Relaxed structures from a DFT study of these cases:
- Ge on Zn's site with added H near the interface of amorphous Al2O3 on amorphous InGaZn4O7
- Ge on Zn's site near the interface of amorphous Al2O3 on amorphous InGaZn4O7

They can include metastable forms and reference structures, such as a clean host or a free molecule. Learned potentials proposed many of the starting structures, and made any amorphous part.

A periodic cell (Al52Ga11GeHIn11O155Zn43, charge +3), relaxed in r2SCAN:
274
Lattice="11 0 0 0 11 0 0 0 25.5228" pbc="T T T"
Al 3.643 1.343 0.034
O 2.209 0.303 0.053
Zn 3.601 4.347 0.053
Zn 0.57 1.306 0.195
O 5.545 3.883 0.162
Zn 2.406 6.851 0.195
O 8.587 7.758 0.225
Al 10.702 4.581 0.334
Zn 10.566 7.896 0.404
Zn 5.114 8.657 0.384
Ga 6.671 0.502 0.509
In 7.566 5.834 0.623
O 7.026 9.731 0.625
O 3.223 8.789 0.773
Zn 8.64 2.329 1.387
O 3.016 5.583 1.445
O 6.046 7.207 1.452
O 3.972 1.901 1.692
O 10.43 1.562 1.851
O 7.772 4.01 2.035
O 6.901 1.37 2.128
O 10.849 4.487 2.137
O 0.821 7.627 2.106
In 5.73 3.197 2.248
In 7.744 8.463 2.176
Zn 4.48 6.527 2.359
Zn 1.35 5.749 2.519
Zn 2.325 8.874 2.559
O 8.739 6.641 2.677
Zn 10.62 10.917 2.824
Ga 3.045 0.966 2.99
O 1.648 10.695 3.009
O 9.498 9.366 3.136
Zn 0.353 2.807 3.152
O 4.921 4.893 3.317
Zn 10.449 7.649 3.486
In 8.954 4.797 3.605
O 3.784 7.908 3.598
Zn 6.343 0.615 3.837
O 2.171 2.425 3.819
O 6.946 9.552 3.773
O 4.393 10.994 3.799
O 5.48 2.492 4.383
O 1.926 5.483 4.431
Zn 5.157 9.051 4.38
In 3.444 3.886 4.589
O 10.22 3.422 4.712
Zn 5.791 5.777 4.817
O 1.008 8.447 4.821
Ga 8.64 9.992 4.775
O 10.281 0.168 4.876
Zn 1.127 10.418 4.994
Zn 2.655 7.281 5.062
O 9.945 6.437 5.163
O 7.598 4.966 5.276
O 7.639 0.445 5.429
Zn 4.243 0.607 5.645
O 6.452 7.354 5.661
In 0.377 4.867 5.761
Zn 9.424 1.584 5.964
Ga 8.189 6.754 5.971
O 4.646 4.689 6.055
O 2.403 0.251 6.184
In 6.435 3.23 6.151
O 8.916 8.758 6.241
O 4.893 9.729 6.204
In 10.916 8.04 6.532
O 1.787 3.617 6.698
O 3.292 7.616 6.86
Zn 6.482 10.793 6.863
O 5.339 1.464 7.044
Zn 1.49 1.693 6.964
O 8.21 2.53 7.179
Zn 5.343 8.064 7.192
Zn 2.936 9.589 7.323
O 0.511 6.208 7.493
O 10.705 1.477 7.626
O 0.95 9.294 7.768
Zn 4.585 5.086 7.932
O 8.59 6.694 7.855
O 6.141 3.96 8.197
Zn 2.263 6.822 8.254
O 6.624 9.586 8.367
Zn 4.186 1.209 8.589
Zn 9.684 2.861 8.591
Ga 1.912 3.838 8.552
O 5.587 6.708 8.621
In 8.395 8.647 8.591
Zn 0.139 10.833 8.577
Zn 6.948 2.284 8.748
Zn 7.181 5.499 8.775
O 2.514 2.129 8.92
Zn 10.169 5.731 8.937
O 3.83 10.313 8.932
O 3.07 5.116 9.15
O 0.299 4.045 9.413
O 8.694 4.508 9.495
O 9.524 10.095 9.57
O 5.691 1.334 9.948
O 2.556 7.631 9.971
Zn 5.638 10.199 10.048
O 8.521 1.989 10.073
Zn 4.786 7.258 10.233
O 1.122 0.009 10.282
O 10.461 7.032 10.488
Ga 8.511 0.268 10.701
O 7.775 7.415 10.655
In 2.801 9.681 10.676
In 2.114 1.725 11.007
H 7.401 8.271 10.997
Ga 8.327 3.624 11.137
Ga 1.211 7.225 11.143
O 7.221 10.108 11.238
Zn 3.441 5.019 11.285
O 4.707 8.87 11.256
Zn 10.784 10.013 11.343
Ga 5.373 2.418 11.396
O 6.524 3.888 11.363
Zn 0.324 4.42 11.382
O 3.679 3.14 11.519
O 3.473 0.341 11.816
Ge 9.11 6.934 11.8
O 9.509 5.112 11.904
O 4.873 6.169 11.91
O 1.172 8.838 11.998
O 0.569 2.651 12.061
O 1.688 5.694 12.073
O 9.593 0.267 12.211
O 9.432 8.497 12.619
O 8.47 2.679 12.848
Zn 6.368 5.316 12.756
Zn 4.751 7.882 12.989
Zn 7.789 9.697 13.039
O 5.64 1.606 13.134
Ga 10.143 1.879 13.07
Al 4.096 0.521 13.43
O 8.041 6.357 13.448
Zn 0.112 8.577 13.699
O 2.986 7.527 13.839
Zn 9.618 5.239 13.947
Al 2.008 6.043 14.05
O 6.381 8.382 14.048
Ga 7.11 2.438 14.112
Zn 4.312 3.233 14.099
Zn 1.534 2.686 14.17
O 2.732 4.401 14.204
O 0.196 6.662 14.17
O 0.229 1.169 14.296
O 3.16 1.657 14.279
O 6.216 4.107 14.305
O 4.245 9.97 14.329
O 10.53 3.686 14.397
O 7.241 10.686 14.589
O 1.277 9.624 14.82
Al 7.582 7.386 14.952
Al 2.888 8.895 14.951
Al 5.815 9.802 15.258
Al 0.388 10.995 15.53
O 7.834 1.923 15.732
O 9.111 7.832 15.76
O 1.772 5.976 15.931
O 9.73 10.415 15.911
Al 8.166 0.216 15.974
Al 5.902 4.794 16.05
O 4.332 5.693 15.981
Al 0.157 6.73 16.022
O 4.622 3.241 16.127
Al 10.773 3.764 16.127
Al 2.956 4.439 16.14
O 6.815 6.39 16.138
O 1.502 3.24 16.244
O 5.356 0.162 16.538
O 10.079 5.414 16.519
O 3.207 8.381 16.587
O 6.469 8.915 16.661
O 0.901 0.555 17.025
O 7.4 4.169 16.969
O 0.347 8.193 17.045
Al 9.745 8.971 16.956
Al 4.856 1.787 17.108
O 9.848 2.871 17.251
Al 3.556 6.488 17.423
Al 1.635 1.99 17.536
Al 7.963 2.536 17.54
Al 8.579 5.341 17.552
O 7.765 0.069 17.709
Al 6.451 7.467 17.774
Al 1.937 8.639 17.84
O 3.304 1.53 17.926
O 3.072 4.728 17.911
Al 6.122 10.264 17.979
O 6.178 2.347 18.195
O 5.076 6.524 18.408
O 7.822 6.613 18.513
O 2.448 7.183 18.622
O 9.482 9.443 18.647
O 2.235 10.046 18.812
O 1.105 2.941 18.916
O 5.973 8.815 19.035
O 8.788 1.924 19.118
Al 10.214 3.074 19.122
O 9.205 4.59 19.095
Al 3.357 0.34 19.246
O 5.121 0.141 19.316
Al 8.968 0.161 19.253
Al 2.526 4.186 19.479
Al 5.763 3.105 19.721
O 6.487 4.701 20.045
O 3.959 3.112 20.094
O 1.152 5.289 20.065
Al 5.218 5.934 20.079
O 0.739 8.411 20.108
Al 10.008 8.519 20.054
Al 8.201 5.631 20.152
O 10.691 0.257 20.251
Al 2.036 6.955 20.329
Al 1.202 10.143 20.409
O 9.322 7.018 20.457
O 3.591 5.586 20.629
Al 5.052 8.653 20.556
O 7.77 10.796 20.55
O 2.469 0.423 20.779
Al 6.126 0.353 20.873
O 10.554 3.031 20.953
O 3.317 8.348 20.96
O 5.924 2.078 21.147
O 5.875 7.171 21.179
Al 0.595 4.363 21.428
O 9.543 9.194 21.649
Al 10.762 1.425 21.673
O 5.313 9.984 21.658
Al 4.271 2.636 21.843
O 8.4 5.548 22.023
O 2.208 3.768 22.062
O 1.843 6.638 22.135
Al 9.038 7.303 22.19
Al 8.415 10.48 22.231
O 0.978 10.057 22.344
O 9.251 1.121 22.522
Al 3.309 5.345 22.508
Al 2.374 0.315 22.57
Al 2.977 8.092 22.731
O 3.983 1.149 22.771
O 4.733 4.092 22.807
O 1.087 1.605 22.944
O 6.85 0.329 22.989
O 10.818 4.809 22.977
O 7.652 7.932 23.028
Al 5.986 7.237 23.082
O 4.219 6.856 23.159
Al 8.981 4.576 23.333
O 10.439 7.496 23.289
O 7.575 3.383 23.397
Al 10.632 9.319 23.367
Al 5.09 10.571 23.386
Al 7.917 1.662 23.543
O 3.275 9.856 23.499
Al 0.816 6.361 23.643
Al 1.656 3.254 23.776
O 8.976 9.948 23.906
Al 6.06 4.217 23.985
O 2.322 5.111 24.111
O 5.786 8.883 24.112
O 6.531 5.888 24.211
O 1.934 7.883 24.204
Al 7.727 8.886 24.578
O 3.035 2.723 24.749
Al 2.139 9.565 25.019
O 5.074 0.409 25.096
O 0.414 3.147 25.123
O 9.093 4.747 25.121
O 0.313 9.562 25.086
O 8.037 1.477 25.275
O 0.388 6.142 25.433

A periodic cell (Al52Ga11GeHIn11O155Zn43, charge +3), relaxed in r2SCAN:
274
Lattice="11 0 0 0 11 0 0 0 25.5228" pbc="T T T"
O 2.194 0.305 0.036
Al 3.632 1.343 0.044
Zn 3.573 4.373 0.038
Zn 0.565 1.314 0.212
O 5.535 3.903 0.165
O 8.566 7.737 0.193
Al 10.693 4.569 0.348
Zn 2.293 6.933 0.342
Zn 10.534 7.891 0.401
Zn 5.108 8.641 0.395
Ga 6.66 0.5 0.505
In 7.548 5.81 0.627
O 7.018 9.728 0.604
O 3.223 8.819 0.79
Zn 8.63 2.338 1.387
O 3.013 5.582 1.451
O 6.049 7.191 1.45
O 3.968 1.901 1.696
O 10.428 1.578 1.85
O 6.885 1.391 2.113
O 7.762 4.018 2.067
O 10.853 4.485 2.148
O 0.884 7.612 2.074
In 7.766 8.457 2.146
In 5.705 3.202 2.254
Zn 4.484 6.512 2.368
Zn 1.36 5.716 2.562
Zn 2.36 8.897 2.609
O 8.786 6.661 2.659
Zn 10.704 10.931 2.819
Ga 3.067 0.974 3.03
O 9.543 9.395 3.031
O 1.684 10.701 3.051
Zn 0.356 2.805 3.165
O 4.928 4.885 3.342
Zn 10.49 7.68 3.472
In 8.96 4.832 3.635
O 3.819 7.905 3.609
O 6.973 9.558 3.721
Zn 6.373 0.576 3.795
O 2.182 2.451 3.818
O 4.437 10.976 3.768
O 5.412 2.472 4.444
Zn 5.205 9.038 4.402
O 1.949 5.49 4.452
In 3.451 3.891 4.637
O 10.225 3.413 4.725
Ga 8.69 10.017 4.675
Zn 5.788 5.803 4.835
O 1.012 8.428 4.791
O 10.328 0.185 4.851
O 9.964 6.39 5.146
Zn 2.665 7.296 5.067
Zn 1.149 10.409 5.109
O 7.598 5.02 5.297
O 7.688 0.463 5.363
Zn 4.389 0.709 5.602
O 6.428 7.396 5.647
In 0.38 4.889 5.768
Zn 9.467 1.63 5.901
Ga 8.2 6.888 5.966
O 8.943 8.714 5.997
O 2.532 0.38 6.127
In 6.472 3.273 6.143
O 4.666 4.713 6.093
O 4.969 9.794 6.202
In 10.877 8.064 6.523
O 1.817 3.672 6.706
O 3.359 7.682 6.841
Zn 6.619 10.765 6.843
Zn 1.533 1.736 6.944
O 5.491 1.468 7.095
O 8.25 2.549 7.142
Zn 5.414 8.125 7.223
Zn 3.021 9.668 7.226
O 0.55 6.27 7.495
O 0.961 9.53 7.454
O 10.751 1.554 7.612
O 8.67 6.828 7.876
Zn 4.677 5.151 7.968
O 6.21 3.988 8.208
Zn 2.348 6.862 8.213
O 6.715 9.561 8.366
Zn 4.214 1.248 8.533
Zn 9.696 2.908 8.547
Ga 1.965 3.909 8.549
Zn 0.119 10.864 8.524
O 5.718 6.743 8.623
Zn 6.953 2.247 8.685
Zn 7.311 5.502 8.687
O 2.589 2.21 8.92
Zn 10.222 5.789 8.928
O 3.889 10.345 8.881
In 8.302 8.536 9.133
O 3.131 5.193 9.153
O 0.385 4.138 9.455
O 8.79 4.513 9.476
O 9.6 10.107 9.642
O 5.686 1.367 9.94
O 2.241 7.777 9.854
O 8.54 2.019 10.043
Zn 5.654 10.246 9.97
O 1.216 0.057 10.178
Zn 5.486 7.257 10.421
O 10.293 7.118 10.563
In 2.857 9.658 10.58
Ga 8.59 0.332 10.725
O 7.629 7.217 10.734
In 2.168 1.763 10.978
Ga 8.344 3.627 11.109
Ga 1.076 7.281 11.118
O 7.252 10.19 11.143
Zn 3.442 5.105 11.191
O 4.749 8.853 11.218
Zn 10.927 10.216 11.339
Ga 5.386 2.455 11.371
O 6.548 3.911 11.361
Zn 0.354 4.43 11.412
O 3.704 3.204 11.557
O 3.454 0.311 11.801
Ge 8.943 6.822 11.826
O 9.506 5.068 11.96
O 4.871 6.171 11.961
O 1.138 8.9 11.995
O 0.626 2.66 12.096
O 1.671 5.78 12.066
O 9.672 0.327 12.218
O 8.455 2.659 12.835
Zn 6.329 5.267 12.793
O 9.344 8.377 12.846
Zn 7.38 9.666 12.92
Zn 4.612 7.887 12.957
O 5.644 1.577 13.095
Ga 10.156 1.936 13.111
Al 4.092 0.517 13.401
O 7.965 6.306 13.507
Zn 0.398 8.56 13.711
H 9.221 8.161 13.809
O 2.903 7.569 13.882
Zn 9.554 5.231 14.015
Al 1.995 6.028 14.041
O 6.265 8.354 14.029
Ga 7.096 2.403 14.086
Zn 4.295 3.242 14.053
Zn 1.556 2.667 14.15
O 2.708 4.392 14.197
O 0.187 6.677 14.21
O 0.227 1.194 14.341
O 3.18 1.653 14.271
O 6.186 4.058 14.321
O 4.221 9.981 14.339
O 10.496 3.681 14.395
O 7.18 10.64 14.574
O 1.327 9.695 14.911
Al 7.416 7.378 14.997
Al 2.904 8.924 15.026
Al 5.758 9.806 15.294
Al 0.361 0.029 15.581
O 8.986 7.9 15.635
O 7.819 1.886 15.708
Al 8.14 0.179 15.936
O 1.784 5.935 15.943
O 9.713 10.404 15.888
O 4.308 5.661 15.988
O 4.587 3.213 16.131
Al 10.759 3.732 16.121
Al 2.949 4.398 16.148
Al 5.864 4.737 16.069
Al 0.203 6.67 16.051
O 1.486 3.215 16.244
O 6.746 6.342 16.174
O 10.047 5.41 16.497
O 5.317 0.128 16.561
O 3.191 8.352 16.636
O 6.432 8.863 16.644
Al 9.69 8.944 16.908
O 7.383 4.13 16.964
O 0.293 8.156 17.019
O 0.81 0.575 17.1
Al 4.824 1.763 17.115
O 9.815 2.877 17.249
Al 3.529 6.45 17.437
Al 7.943 2.492 17.525
Al 1.612 1.988 17.564
Al 8.562 5.29 17.567
O 7.742 0.037 17.678
Al 6.416 7.433 17.796
O 3.276 1.501 17.927
O 3.055 4.689 17.923
Al 1.885 8.601 17.877
Al 6.107 10.245 17.997
O 6.157 2.317 18.187
O 5.041 6.498 18.428
O 7.812 6.588 18.498
O 2.397 7.13 18.621
O 9.453 9.409 18.613
O 2.218 10.026 18.805
O 1.08 2.942 18.93
O 5.958 8.789 19.032
O 8.769 1.891 19.099
Al 10.19 3.049 19.131
O 9.187 4.566 19.108
Al 8.958 0.131 19.241
O 5.107 0.118 19.326
Al 3.342 0.313 19.251
Al 2.511 4.175 19.507
Al 5.752 3.078 19.718
O 6.474 4.677 20.038
Al 9.982 8.497 20.031
O 3.952 3.089 20.091
O 1.123 5.276 20.079
Al 5.195 5.901 20.094
O 0.718 8.4 20.062
O 10.668 0.237 20.238
Al 8.184 5.61 20.165
Al 2.013 6.932 20.341
O 9.304 6.997 20.449
Al 1.177 10.129 20.405
O 7.753 10.768 20.533
O 3.564 5.559 20.628
Al 5.033 8.626 20.558
O 2.445 0.406 20.773
Al 6.117 0.331 20.897
O 10.525 3.006 20.956
O 3.297 8.322 20.956
O 5.919 2.061 21.144
O 5.864 7.145 21.169
Al 0.566 4.339 21.436
O 9.535 9.173 21.629
Al 10.747 1.402 21.674
O 5.296 9.954 21.659
Al 4.263 2.618 21.843
O 2.191 3.745 22.043
O 8.389 5.535 22.025
O 1.828 6.635 22.142
Al 9.033 7.29 22.187
Al 8.406 10.453 22.219
O 0.959 10.041 22.329
O 9.232 1.097 22.509
Al 3.289 5.324 22.514
Al 2.358 0.299 22.567
Al 2.968 8.067 22.744
O 3.973 1.125 22.753
O 4.721 4.077 22.8
O 1.073 1.588 22.938
O 6.835 0.309 22.968
O 10.796 4.792 22.98
O 7.635 7.935 23.001
O 4.214 6.829 23.142
Al 5.977 7.219 23.078
Al 8.964 4.563 23.344
O 10.437 7.482 23.281
O 7.56 3.366 23.392
Al 10.625 9.302 23.367
Al 5.07 10.549 23.39
Al 7.904 1.644 23.537
O 3.256 9.84 23.493
Al 0.821 6.344 23.663
Al 1.65 3.243 23.776
O 8.968 9.93 23.892
Al 6.046 4.207 23.984
O 2.291 5.081 24.093
O 5.767 8.862 24.11
O 6.538 5.874 24.192
O 1.943 7.856 24.231
Al 7.708 8.875 24.563
O 3.042 2.721 24.74
Al 2.132 9.56 25.025
O 5.061 0.407 25.087
O 0.412 3.144 25.123
O 9.078 4.715 25.135
O 0.307 9.543 25.078
O 8.029 1.469 25.268
O 0.358 6.133 25.435

A periodic cell (Al52Ga11GeHIn11O155Zn43, charge +3), relaxed in r2SCAN:
274
Lattice="11 0 0 0 11 0 0 0 25.5228" pbc="T T T"
O 2.209 0.308 0.029
Al 3.645 1.345 0.037
Zn 3.607 4.356 0.056
Zn 0.573 1.317 0.167
O 5.552 3.891 0.168
Zn 2.39 6.861 0.209
O 8.586 7.757 0.198
Al 10.703 4.588 0.341
Zn 10.561 7.9 0.421
Zn 5.115 8.647 0.377
Ga 6.667 0.502 0.515
In 7.574 5.831 0.635
O 7.024 9.73 0.6
O 3.226 8.794 0.771
Zn 8.639 2.323 1.389
O 3.025 5.591 1.439
O 6.04 7.203 1.445
O 3.985 1.886 1.697
O 10.439 1.561 1.821
O 7.781 4.001 2.046
O 6.9 1.363 2.132
O 10.864 4.485 2.141
O 0.841 7.618 2.122
In 7.749 8.462 2.142
In 5.741 3.2 2.256
Zn 4.482 6.525 2.37
Zn 1.37 5.737 2.529
O 8.728 6.63 2.63
Zn 2.355 8.861 2.566
Zn 10.651 10.9 2.759
Ga 3.065 0.962 3.009
O 9.525 9.359 3.044
O 1.672 10.682 2.996
Zn 0.353 2.787 3.137
O 4.907 4.885 3.324
Zn 10.445 7.636 3.485
In 8.954 4.811 3.619
O 3.802 7.909 3.619
O 6.956 9.571 3.719
O 2.171 2.408 3.827
O 4.388 0.008 3.863
Zn 6.327 0.627 3.858
O 5.52 2.513 4.387
O 1.967 5.469 4.426
Zn 5.228 8.992 4.419
In 3.458 3.852 4.618
O 10.208 3.376 4.693
Ga 8.657 9.985 4.685
O 10.297 0.161 4.818
Zn 5.764 5.777 4.818
O 1.006 8.438 4.866
Zn 1.124 10.402 4.952
O 9.953 6.366 5.106
Zn 2.654 7.28 5.076
O 7.587 5.012 5.275
O 7.677 0.431 5.411
O 6.387 7.365 5.647
Zn 4.238 0.503 5.734
In 0.396 4.824 5.704
Zn 9.427 1.573 5.91
Ga 8.158 6.825 5.967
O 8.908 8.669 6.011
In 6.473 3.274 6.138
O 4.656 4.67 6.088
O 4.991 9.724 6.22
O 2.367 0.134 6.259
In 10.84 7.987 6.518
O 1.8 3.535 6.639
O 3.284 7.645 6.88
Zn 6.591 10.736 6.866
Zn 1.464 1.628 6.983
O 5.399 1.447 7.073
O 8.246 2.552 7.145
Zn 5.343 8.078 7.228
O 0.572 6.146 7.397
Zn 2.818 9.517 7.41
O 10.679 1.387 7.631
O 8.613 6.733 7.865
Zn 4.661 5.091 7.968
O 0.816 9.091 7.968
O 6.236 3.999 8.223
Zn 2.281 6.793 8.267
O 6.665 9.575 8.415
Ga 1.931 3.824 8.478
Zn 4.147 1.166 8.55
Zn 6.861 2.198 8.64
Zn 9.679 2.829 8.557
Zn 0.057 10.758 8.603
O 5.617 6.731 8.651
Zn 10.183 5.699 8.832
O 2.495 2.111 8.897
Zn 7.239 5.533 8.916
O 3.796 10.28 8.933
O 3.082 5.09 9.118
In 8.236 8.482 9.082
O 0.305 4.03 9.332
H 0.148 7.985 9.27
O 8.769 4.506 9.649
O 9.512 10.032 9.69
O 5.609 1.333 9.921
O 10.806 7.303 9.912
O 8.443 1.927 9.962
O 2.663 7.621 9.995
Zn 5.627 10.214 10.046
Zn 4.851 7.319 10.268
O 1.119 10.996 10.281
Ga 8.522 0.275 10.73
O 7.712 7.154 10.651
In 2.804 9.688 10.711
In 2.062 1.743 10.98
Ga 8.178 3.454 11.039
Ga 1.27 7.219 11.137
Zn 3.437 5.032 11.23
O 6.428 3.851 11.341
Zn 0.316 4.472 11.286
O 4.707 8.921 11.311
O 7.151 10.266 11.271
Ga 5.273 2.377 11.376
Zn 10.793 10.078 11.42
O 3.612 3.151 11.521
O 3.434 0.381 11.832
O 9.881 5.651 11.929
O 4.845 6.176 11.915
O 0.547 2.733 12.024
Ge 8.766 7.008 12.016
O 1.115 8.809 12.012
O 1.713 5.707 12.07
O 9.627 0.393 12.206
O 9.327 8.559 12.645
Zn 6.28 5.262 12.75
O 8.469 2.804 12.798
Zn 4.732 7.88 12.999
Zn 7.594 9.68 13.007
O 5.627 1.614 13.123
Ga 10.157 1.992 13.086
Al 4.085 0.532 13.438
O 7.959 6.306 13.521
Zn 0.045 8.558 13.715
Zn 9.782 5.331 13.9
O 2.99 7.548 13.859
Ga 7.103 2.457 14.079
Zn 4.31 3.239 14.113
Al 2.047 6.062 14.087
O 6.337 8.369 14.074
Zn 1.56 2.696 14.187
O 2.724 4.406 14.231
O 0.253 1.204 14.273
O 3.175 1.664 14.319
O 6.194 4.102 14.315
O 0.259 6.693 14.282
O 4.222 9.989 14.34
O 10.487 3.68 14.392
O 7.186 10.68 14.598
O 1.246 9.634 14.793
Al 7.524 7.413 15.029
Al 2.859 8.925 14.955
Al 5.77 9.813 15.295
Al 0.381 0.017 15.502
O 7.853 1.932 15.678
O 9.064 7.863 15.771
Al 8.159 0.221 15.939
O 9.727 10.431 15.884
O 4.345 5.681 15.997
O 1.851 5.99 16.004
O 4.613 3.236 16.145
Al 10.745 3.745 16.127
Al 5.905 4.779 16.074
Al 0.237 6.706 16.116
Al 2.975 4.415 16.173
O 6.808 6.373 16.192
O 1.484 3.249 16.253
O 10.103 5.412 16.543
O 5.33 0.154 16.566
O 3.191 8.423 16.589
O 6.462 8.906 16.668
Al 9.742 8.99 16.942
O 0.906 0.552 17.004
O 7.411 4.149 16.966
Al 4.839 1.782 17.126
O 0.344 8.209 17.063
O 9.838 2.841 17.252
Al 3.53 6.479 17.42
Al 1.618 1.988 17.545
Al 7.96 2.51 17.54
Al 8.568 5.345 17.554
O 7.764 0.106 17.684
Al 6.437 7.471 17.806
O 3.289 1.539 17.941
O 3.089 4.709 17.94
Al 1.939 8.666 17.858
Al 6.128 10.28 17.997
O 6.172 2.345 18.195
O 5.048 6.546 18.423
O 7.809 6.608 18.533
O 2.429 7.188 18.616
O 9.473 9.458 18.638
O 2.236 10.069 18.83
O 1.091 2.937 18.925
O 5.983 8.829 19.047
O 8.776 1.932 19.135
Al 10.205 3.076 19.134
O 9.202 4.591 19.092
O 5.123 0.156 19.331
Al 8.974 0.172 19.26
Al 3.358 0.36 19.271
Al 2.528 4.18 19.507
Al 5.765 3.1 19.727
O 6.479 4.699 20.041
Al 10.004 8.525 20.043
O 3.96 3.096 20.109
O 1.145 5.293 20.064
Al 5.207 5.93 20.082
O 0.737 8.426 20.102
Al 8.201 5.632 20.155
O 10.689 0.271 20.252
Al 2.027 6.959 20.329
Al 1.197 10.155 20.422
O 9.335 7.016 20.451
O 7.769 10.796 20.544
O 3.583 5.576 20.632
Al 5.048 8.651 20.56
O 2.462 0.435 20.797
Al 6.132 0.354 20.897
O 10.546 3.041 20.963
O 3.313 8.343 20.957
O 5.937 2.083 21.157
O 5.87 7.168 21.176
Al 0.582 4.378 21.434
O 9.543 9.198 21.637
Al 10.762 1.435 21.682
O 5.305 9.982 21.66
Al 4.289 2.632 21.856
O 8.395 5.556 22.02
O 2.195 3.778 22.059
O 1.837 6.643 22.134
Al 9.04 7.311 22.182
Al 8.42 10.481 22.226
O 0.969 10.069 22.351
O 9.248 1.125 22.52
Al 3.303 5.345 22.512
Al 2.372 0.322 22.586
Al 2.977 8.089 22.731
O 3.987 1.148 22.779
O 4.731 4.094 22.815
O 6.847 0.329 22.974
O 1.085 1.613 22.955
O 10.806 4.827 22.978
O 7.648 7.945 23.008
Al 5.986 7.235 23.078
O 4.218 6.853 23.155
Al 8.973 4.587 23.338
O 10.437 7.505 23.284
O 7.573 3.387 23.396
Al 10.632 9.322 23.376
Al 5.085 10.563 23.391
Al 7.912 1.665 23.541
O 3.272 9.853 23.495
Al 0.81 6.367 23.646
Al 1.661 3.266 23.78
O 8.977 9.953 23.899
Al 6.062 4.223 23.991
O 2.317 5.114 24.11
O 5.78 8.878 24.102
O 6.54 5.892 24.207
O 1.933 7.885 24.204
Al 7.725 8.887 24.564
O 3.041 2.73 24.755
Al 2.138 9.565 25.02
O 5.073 0.407 25.094
O 0.417 3.162 25.117
O 9.093 4.745 25.126
O 0.312 9.56 25.095
O 8.028 1.478 25.271
O 0.383 6.151 25.435
